Relaxed surfaces of Hf2N (P42/mnm)

Miller indices refer to the conventional cell with roughly a = 5.3 Å, c = 3.2 Å. A slab's termination, or an adsorbate's site, needn't be the most stable one. Unless it was free, the lattice is the bulk crystal's, which may come from another functional.

A (111) slab with CO added as an adsorbate (1 C, 32 Hf, 16 N and 1 O atoms), relaxed in RPBE with the first 25 atoms held:
50
Lattice="6.3069 0 0 2.8898 12.1422 0 0 0 24.9454" pbc="T T F"
N 6.282 0.027 6.65
N 1.468 3.654 7.314
N 6.102 9.715 7.331
Hf 3.214 2.356 7.387
Hf 7.833 8.363 7.399
Hf 6.377 1.912 7.525
Hf 7.407 11.538 7.543
Hf 2.771 5.454 7.612
Hf 4.707 7.98 7.602
Hf 4.288 11.09 7.693
Hf 5.978 5.051 7.759
N 4.611 1.285 8.725
N 2.893 7.361 8.757
Hf 1.532 3.616 9.755
Hf 6.131 9.687 9.755
Hf 2.802 0.698 9.98
Hf 4.686 3.185 9.98
N 6.043 4.977 9.98
Hf 7.401 6.769 9.98
Hf 2.977 9.256 9.98
N 4.335 11.048 9.98
Hf 5.956 0.266 10.204
Hf 4.247 6.337 10.204
N 2.89 2.588 11.223
N 7.488 8.659 11.223
Hf 4.374 10.893 12.211
Hf 6.093 4.871 12.251
Hf 2.921 4.539 12.406
Hf 7.527 10.622 12.408
N 6.051 0.197 12.477
Hf 1.145 1.959 12.548
N 4.345 6.282 12.497
Hf 2.607 7.728 12.638
Hf 5.786 8.036 12.59
Hf 4.301 1.67 12.679
N 1.202 3.935 13.708
N 5.822 10.029 13.744
Hf 4.304 6.091 14.702
Hf 6.059 0.105 14.754
Hf 7.505 5.995 14.789
Hf 5.822 12.005 14.804
Hf 5.788 3.251 14.886
N 2.716 7.672 15.04
N 4.326 1.6 15.105
Hf 2.667 3.063 15.053
Hf 7.412 9.091 15.091
Hf 4.267 9.267 15.11
C 5.866 7.484 15.372
N 4.148 11.284 15.769
O 5.818 8.628 16.389

A (111) slab with CO added as an adsorbate (1 C, 32 Hf, 16 N and 1 O atoms), relaxed in RPBE with the first 25 atoms held:
50
Lattice="6.3069 0 0 2.8898 12.1422 0 0 0 24.9454" pbc="T T F"
N 6.282 0.027 6.65
N 1.468 3.654 7.314
N 6.102 9.715 7.331
Hf 3.214 2.356 7.387
Hf 7.833 8.363 7.399
Hf 6.377 1.912 7.525
Hf 7.407 11.538 7.543
Hf 2.771 5.454 7.612
Hf 4.707 7.98 7.602
Hf 4.288 11.09 7.693
Hf 5.978 5.051 7.759
N 4.611 1.285 8.725
N 2.893 7.361 8.757
Hf 1.532 3.616 9.755
Hf 6.131 9.687 9.755
Hf 2.802 0.698 9.98
Hf 4.686 3.185 9.98
N 6.043 4.977 9.98
Hf 7.401 6.769 9.98
Hf 2.977 9.256 9.98
N 4.335 11.048 9.98
Hf 5.956 0.266 10.204
Hf 4.247 6.337 10.204
N 2.89 2.588 11.223
N 7.488 8.659 11.223
Hf 4.38 10.916 12.201
Hf 6.1 4.866 12.252
Hf 2.922 4.53 12.421
Hf 7.523 10.616 12.413
N 6.045 0.195 12.49
Hf 1.139 1.952 12.545
N 4.358 6.274 12.517
Hf 5.775 8.034 12.534
Hf 4.292 1.659 12.687
Hf 2.579 7.707 12.655
N 1.192 3.916 13.712
N 5.805 10.033 13.706
Hf 4.262 6.106 14.728
Hf 6.047 0.101 14.767
Hf 5.821 11.969 14.841
Hf 5.768 3.252 14.891
Hf 7.483 5.959 14.893
N 2.729 7.653 14.94
Hf 4.228 9.266 15.037
N 4.311 1.582 15.12
Hf 2.638 3.033 15.059
Hf 7.344 9.079 15.094
C 5.671 7.653 15.589
N 4.122 11.22 15.78
O 6.814 7.433 16.384

A (111) slab with S added as an adsorbate (32 Hf, 16 N and 1 S atoms), relaxed in RPBE with the first 25 atoms held:
49
Lattice="6.3069 0 0 2.8898 12.1422 0 0 0 24.9454" pbc="T T F"
N 6.282 0.027 6.65
N 1.468 3.654 7.314
N 6.102 9.715 7.331
Hf 3.214 2.356 7.387
Hf 7.833 8.363 7.399
Hf 6.377 1.912 7.525
Hf 7.407 11.538 7.543
Hf 2.771 5.454 7.612
Hf 4.707 7.98 7.602
Hf 4.288 11.09 7.693
Hf 5.978 5.051 7.759
N 4.611 1.285 8.725
N 2.893 7.361 8.757
Hf 1.532 3.616 9.755
Hf 6.131 9.687 9.755
Hf 2.802 0.698 9.98
Hf 4.686 3.185 9.98
N 6.043 4.977 9.98
Hf 7.401 6.769 9.98
Hf 2.977 9.256 9.98
N 4.335 11.048 9.98
Hf 5.956 0.266 10.204
Hf 4.247 6.337 10.204
N 2.89 2.588 11.223
N 7.488 8.659 11.223
Hf 4.414 10.965 12.178
Hf 6.117 4.885 12.264
N 6.041 0.191 12.483
Hf 1.115 1.974 12.546
Hf 2.941 4.524 12.457
N 4.349 6.271 12.481
Hf 5.679 8.068 12.483
Hf 7.557 10.571 12.467
Hf 4.269 1.61 12.665
Hf 2.525 7.658 12.665
N 1.194 3.901 13.691
N 5.75 9.988 13.708
Hf 6.047 0.138 14.731
Hf 4.355 6.19 14.663
Hf 5.822 11.903 14.844
Hf 5.722 3.263 14.932
Hf 7.606 5.838 14.876
Hf 4.008 9.356 14.921
Hf 7.176 8.946 15.04
N 4.289 1.563 15.072
Hf 2.636 2.977 15.125
N 2.596 7.616 15.11
N 4.095 11.255 15.779
S 1.002 4.005 16.781

A (111) slab with S added as an adsorbate (32 Hf, 16 N and 1 S atoms), relaxed in RPBE with the first 25 atoms held:
49
Lattice="6.3069 0 0 2.8898 12.1422 0 0 0 24.9454" pbc="T T F"
N 6.282 0.027 6.65
N 1.468 3.654 7.314
N 6.102 9.715 7.331
Hf 3.214 2.356 7.387
Hf 7.833 8.363 7.399
Hf 6.377 1.912 7.525
Hf 7.407 11.538 7.543
Hf 2.771 5.454 7.612
Hf 4.707 7.98 7.602
Hf 4.288 11.09 7.693
Hf 5.978 5.051 7.759
N 4.611 1.285 8.725
N 2.893 7.361 8.757
Hf 1.532 3.616 9.755
Hf 6.131 9.687 9.755
Hf 2.802 0.698 9.98
Hf 4.686 3.185 9.98
N 6.043 4.977 9.98
Hf 7.401 6.769 9.98
Hf 2.977 9.256 9.98
N 4.335 11.048 9.98
Hf 5.956 0.266 10.204
Hf 4.247 6.337 10.204
N 2.89 2.588 11.223
N 7.488 8.659 11.223
Hf 4.445 11.022 12.181
Hf 6.149 4.932 12.274
Hf 5.628 8.096 12.426
N 6.035 0.199 12.495
Hf 1.049 2.011 12.46
Hf 2.992 4.482 12.48
N 4.353 6.278 12.494
Hf 7.596 10.527 12.528
Hf 4.212 1.557 12.678
Hf 2.476 7.576 12.672
N 1.159 3.855 13.743
N 5.725 9.962 13.697
Hf 4.457 6.286 14.727
Hf 6.119 0.214 14.754
Hf 3.88 9.377 14.828
Hf 5.562 3.291 14.886
Hf 1.415 5.694 14.924
Hf 5.873 11.77 14.934
Hf 7.036 8.74 15.037
N 4.243 1.454 15.069
Hf 2.454 2.749 15.08
N 2.557 7.606 15.07
N 4.086 11.207 15.792
S 3.552 4.572 16.44

A (111) slab (12 Hf and 6 N atoms), relaxed in r2SCAN with the first 11 atoms held:
18
Lattice="6.2381 0 0 1.693 6.0039 0 0 0 21.3734" pbc="T T F"
N 7.621 5.769 6.318
Hf 5.881 4.452 6.366
Hf 4.642 1.54 6.582
Hf 2.742 4.05 6.582
Hf 1.469 1.112 6.734
N 4.541 3.438 7.698
Hf 7.58 5.738 8.71
N 1.426 1.079 8.933
Hf 6.322 2.853 8.933
Hf 4.461 5.31 8.933
Hf 3.203 2.424 9.156
N 6.269 4.746 10.193
Hf 1.392 1.054 11.218
Hf 4.468 0.609 11.337
Hf 1.799 4.135 11.337
Hf 4.887 3.699 11.491
N 3.18 2.408 11.571
N 7.904 5.983 12.216

A (111) slab with CO added as an adsorbate (1 C, 12 Hf, 6 N and 1 O atoms), relaxed in r2SCAN with the first 7 atoms held:
20
Lattice="6.2381 0 0 1.693 6.0039 0 0 0 21.3734" pbc="T T F"
N 7.888 5.971 6.67
N 3.168 2.398 7.303
Hf 4.873 3.689 7.385
Hf 4.452 0.595 7.547
Hf 1.781 4.124 7.547
Hf 1.38 1.045 7.661
N 6.238 4.722 8.71
Hf 3.273 2.319 9.779
Hf 4.327 5.255 9.825
N 1.39 1.076 9.889
Hf 6.395 2.935 10.081
Hf 7.442 5.881 10.176
N 4.445 3.525 11.235
Hf 1.561 1.009 12.14
Hf 2.413 4.049 12.175
Hf 4.841 1.778 12.508
N 7.541 5.915 12.478
Hf 5.693 4.759 12.565
C 6.883 2.856 12.862
O 5.746 3.107 13.827

A (111) slab with CO added as an adsorbate (1 C, 12 Hf, 6 N and 1 O atoms), relaxed in r2SCAN with the first 7 atoms held:
20
Lattice="6.2381 0 0 1.693 6.0039 0 0 0 21.3734" pbc="T T F"
N 7.888 5.971 6.67
N 3.168 2.398 7.303
Hf 4.873 3.689 7.385
Hf 4.452 0.595 7.547
Hf 1.781 4.124 7.547
Hf 1.38 1.045 7.661
N 6.238 4.722 8.71
Hf 3.262 2.351 9.764
Hf 4.357 5.265 9.843
N 1.404 1.071 9.912
Hf 6.405 2.91 10.027
Hf 7.464 5.828 10.199
N 4.466 3.506 11.188
Hf 1.536 0.974 12.167
Hf 2.485 3.991 12.329
Hf 4.794 1.747 12.422
N 7.578 5.914 12.394
Hf 5.71 4.667 12.578
C 6.678 2.713 13.027
O 7.198 3.741 13.809

A (111) slab (12 Hf and 6 N atoms), relaxed in r2SCAN with the first 7 atoms held:
18
Lattice="6.2381 0 0 1.693 6.0039 0 0 0 21.3734" pbc="T T F"
N 7.888 5.971 6.67
N 3.168 2.398 7.303
Hf 4.873 3.689 7.385
Hf 4.452 0.595 7.547
Hf 1.781 4.124 7.547
Hf 1.38 1.045 7.661
N 6.238 4.722 8.71
Hf 3.186 2.412 9.741
N 1.396 1.057 9.892
Hf 6.3 2.806 9.934
Hf 4.41 5.301 9.933
Hf 7.527 5.699 10.229
N 4.519 3.421 11.184
Hf 1.444 1.093 12.129
Hf 4.621 1.524 12.309
Hf 2.718 4.034 12.309
Hf 5.845 4.427 12.514
N 7.594 5.749 12.592

A (111) slab with H added as an adsorbate (1 H, 12 Hf and 6 N atoms), relaxed in r2SCAN with the first 7 atoms held:
19
Lattice="6.2381 0 0 1.693 6.0039 0 0 0 21.3734" pbc="T T F"
N 7.888 5.971 6.67
N 3.168 2.398 7.303
Hf 4.873 3.689 7.385
Hf 4.452 0.595 7.547
Hf 1.781 4.124 7.547
Hf 1.38 1.045 7.661
N 6.238 4.722 8.71
Hf 3.187 2.411 9.748
N 1.395 1.056 9.9
Hf 6.295 2.809 9.94
Hf 4.41 5.296 9.937
Hf 7.529 5.701 10.215
N 4.516 3.42 11.141
Hf 1.442 1.09 12.115
Hf 4.64 1.548 12.343
Hf 2.747 4.045 12.341
Hf 5.843 4.426 12.536
N 7.593 5.748 12.562
H 4.352 3.298 13.572

A (111) slab with H added as an adsorbate (1 H, 12 Hf and 6 N atoms), relaxed in r2SCAN with the first 7 atoms held:
19
Lattice="6.2381 0 0 1.693 6.0039 0 0 0 21.3734" pbc="T T F"
N 7.888 5.971 6.67
N 3.168 2.398 7.303
Hf 4.873 3.689 7.385
Hf 4.452 0.595 7.547
Hf 1.781 4.124 7.547
Hf 1.38 1.045 7.661
N 6.238 4.722 8.71
Hf 3.188 2.411 9.736
N 1.397 1.057 9.904
Hf 6.305 2.808 9.936
Hf 4.411 5.304 9.934
Hf 7.534 5.706 10.218
N 4.51 3.415 11.193
Hf 1.474 1.115 12.146
Hf 4.64 1.515 12.321
Hf 2.715 4.054 12.318
Hf 5.847 4.431 12.498
N 7.624 5.772 12.556
H 2.892 2.191 13.21

A (111) slab with H added as an adsorbate (1 H, 12 Hf and 6 N atoms), relaxed in r2SCAN with the first 7 atoms held:
19
Lattice="6.2381 0 0 1.693 6.0039 0 0 0 21.3734" pbc="T T F"
N 7.888 5.971 6.67
N 3.168 2.398 7.303
Hf 4.873 3.689 7.385
Hf 4.452 0.595 7.547
Hf 1.781 4.124 7.547
Hf 1.38 1.045 7.661
N 6.238 4.722 8.71
Hf 3.229 2.362 9.743
N 1.391 1.057 9.902
Hf 4.357 5.271 9.878
Hf 6.342 2.851 9.993
Hf 7.467 5.784 10.232
N 4.512 3.442 11.19
Hf 1.545 0.996 12.145
Hf 2.58 4.033 12.23
Hf 4.679 1.638 12.364
Hf 5.685 4.634 12.52
N 7.595 5.793 12.561
H 3.265 0.435 13.291
